Relaxed structures: P63/mmc Cd(0001) on P63mc AlN(0001)A

4 cells of Cd(0001) on 4 of AlN(0001)A, with [1-210] along [11-20]; the film is strained by +4.0% and +4.0% in the plane and −8.6% along its normal. The learned potential PET-MAD placed the film on the substrate, for up to three pairs of terminations. DFT then relaxed up to 6 Å on each side of the interface, with the rest of the substrate held and the rest of the film rigid, and the same atoms of each slab alone.

The interface (Al36Cd20N36), relaxed in r2SCAN+rVV10:
92
Lattice="6.2031 0 0 -3.1016 5.3721 0 0 0 48" pbc="T T F"
Al -1.546 2.681 6.968
N 4.655 1.018 7.811
N -0.107 3.517 7.812
N 3.211 3.513 7.814
N 1.551 0.893 8.05
Al 1.553 4.474 8.214
Al 0.09 1.737 8.57
Al 3.015 1.736 8.57
Al -1.551 4.574 8.569
N 1.552 4.478 10.229
N -0.014 1.797 10.433
N 3.109 1.798 10.434
N -1.55 4.465 10.431
Al 1.548 0.896 10.985
Al 4.65 0.883 10.969
Al 0.013 3.588 10.968
Al 3.09 3.588 10.969
N 1.551 0.895 12.863
N 4.652 0.895 12.863
N 0 3.581 12.863
N 3.102 3.581 12.863
Al 0 1.791 13.451
Al 3.102 1.791 13.451
Al -1.551 4.477 13.451
Al 1.551 4.477 13.451
N 0 1.791 15.349
N 3.102 1.791 15.349
N -1.551 4.477 15.349
N 1.551 4.477 15.349
Al 1.551 0.895 15.937
Al 4.652 0.895 15.937
Al 0 3.581 15.937
Al 3.102 3.581 15.937
N 1.551 0.895 17.835
N 4.652 0.895 17.835
N 0 3.581 17.835
N 3.102 3.581 17.835
Al 0 1.791 18.423
Al 3.102 1.791 18.423
Al -1.551 4.477 18.423
Al 1.551 4.477 18.423
N 0 1.791 20.321
N 3.102 1.791 20.321
N -1.551 4.477 20.321
N 1.551 4.477 20.321
Al 1.551 0.895 20.909
Al 4.652 0.895 20.909
Al 0 3.581 20.909
Al 3.102 3.581 20.909
N 1.551 0.895 22.806
N 4.652 0.895 22.806
N 0 3.581 22.806
N 3.102 3.581 22.806
Al 0 1.792 23.396
Al 3.102 1.793 23.395
Al -1.551 4.473 23.402
Al 1.551 4.474 23.396
N 0.005 1.789 25.293
N 3.098 1.79 25.292
N -1.55 4.47 25.31
N 1.552 4.471 25.283
Al 1.553 0.893 25.848
Al 4.653 0.878 25.881
Al 0.02 3.583 25.905
Al 3.084 3.583 25.908
N 4.653 0.955 27.733
N 1.553 0.887 27.794
N -0.051 3.53 27.79
N 3.16 3.53 27.792
Al -0.029 1.774 28.248
Al 3.136 1.775 28.262
Al -1.546 4.447 28.258
Cd 1.553 4.466 28.991
Cd -1.557 2.986 30.933
Cd 0.046 0.409 31.003
Cd 3.047 0.42 30.993
Cd 1.557 4.719 33.35
Cd 0.04 2.113 33.427
Cd 3.084 2.115 33.424
Cd -1.545 4.766 33.487
Cd 0.009 0.297 36.015
Cd 3.11 0.297 36.015
Cd -1.542 2.983 36.015
Cd 1.56 2.983 36.015
Cd 0.009 2.085 38.529
Cd 3.11 2.085 38.529
Cd -1.542 4.771 38.529
Cd 1.559 4.771 38.529
Cd 0.011 0.296 41.155
Cd 3.112 0.296 41.155
Cd -1.54 2.982 41.155
Cd 1.561 2.982 41.155

The strained slab of P63/mmc Cd(0001) alone (Cd20), relaxed in r2SCAN+rVV10:
20
Lattice="6.2031 0 0 -3.1016 5.3721 0 0 0 24" pbc="T T F"
Cd 0.013 0.263 6.742
Cd 3.114 0.263 6.742
Cd -1.538 2.948 6.74
Cd 1.564 2.95 6.744
Cd 0.034 2.04 9.405
Cd 3.135 2.041 9.404
Cd -1.517 4.726 9.403
Cd 1.584 4.727 9.405
Cd 0.018 0.258 12.012
Cd 3.119 0.258 12.012
Cd -1.533 2.944 12.012
Cd 1.568 2.944 12.012
Cd 0.017 2.047 14.526
Cd 3.119 2.047 14.526
Cd -1.534 4.733 14.526
Cd 1.568 4.733 14.526
Cd 0.019 0.258 17.152
Cd 3.121 0.258 17.152
Cd -1.532 2.944 17.152
Cd 1.57 2.944 17.152

The interface (Al36Cd20N36), relaxed in r2SCAN+rVV10:
92
Lattice="6.2031 0 0 -3.1016 5.3721 0 0 0 48" pbc="T T F"
N 1.55 0.866 7.399
N -0.026 3.592 7.399
N 3.122 3.594 7.396
Al -1.552 4.475 7.846
Al 0.213 1.912 7.932
Al 2.885 1.915 7.931
Al 1.548 4.227 7.931
N -0.023 1.776 9.786
N 3.123 1.777 9.785
N -1.551 4.476 9.814
N 1.55 4.501 9.785
Al 1.55 0.866 10.36
Al 4.651 0.894 10.386
Al -0.026 3.595 10.36
Al 3.126 3.595 10.36
N 1.551 0.895 12.257
N 4.652 0.895 12.257
N 0 3.581 12.257
N 3.102 3.581 12.257
Al 0 1.791 12.846
Al 3.102 1.791 12.846
Al -1.551 4.477 12.846
Al 1.551 4.477 12.846
N 0 1.791 14.743
N 3.102 1.791 14.743
N -1.551 4.477 14.743
N 1.551 4.477 14.743
Al 1.551 0.895 15.332
Al 4.652 0.895 15.332
Al 0 3.581 15.332
Al 3.102 3.581 15.332
N 1.551 0.895 17.229
N 4.652 0.895 17.229
N 0 3.581 17.229
N 3.102 3.581 17.229
Al 0 1.791 17.817
Al 3.102 1.791 17.817
Al -1.551 4.477 17.817
Al 1.551 4.477 17.817
N 0 1.791 19.715
N 3.102 1.791 19.715
N -1.551 4.477 19.715
N 1.551 4.477 19.715
Al 1.551 0.895 20.303
Al 4.652 0.895 20.303
Al 0 3.581 20.303
Al 3.102 3.581 20.303
N 1.551 0.895 22.201
N 4.652 0.895 22.201
N 0 3.581 22.201
N 3.102 3.581 22.201
Al 0 1.791 22.789
Al 3.102 1.791 22.789
Al -1.551 4.477 22.789
Al 1.551 4.477 22.789
N 0.003 1.79 24.683
N 3.105 1.794 24.695
N -1.551 4.474 24.695
N 1.557 4.474 24.696
Al 1.552 0.896 25.269
Al 4.658 0.896 25.269
Al 0.003 3.578 25.269
Al 3.105 3.58 25.289
N 1.553 0.895 27.162
N 4.663 0.897 27.164
N 0.006 3.575 27.163
N 3.107 3.579 27.231
Al 0.008 1.789 27.8
Al 3.108 1.752 27.777
Al -1.514 4.493 27.778
Al 1.526 4.493 27.771
N 0.016 1.789 29.617
Cd 3.112 0.004 30.27
Cd 1.724 2.768 30.465
Cd 4.525 2.771 30.493
Cd 3.122 5.191 30.464
Cd 0.014 1.796 33.02
Cd 3.12 1.757 32.961
Cd -1.501 4.498 32.96
Cd 1.538 4.496 32.969
Cd 3.086 0.023 35.529
Cd 6.188 0.023 35.529
Cd 1.535 2.709 35.529
Cd 4.637 2.709 35.529
Cd -0.016 1.812 38.043
Cd 3.086 1.812 38.043
Cd -1.566 4.498 38.043
Cd 1.535 4.498 38.043
Cd 3.088 0.023 40.669
Cd 6.189 0.023 40.669
Cd 1.537 2.709 40.669
Cd 4.639 2.709 40.669
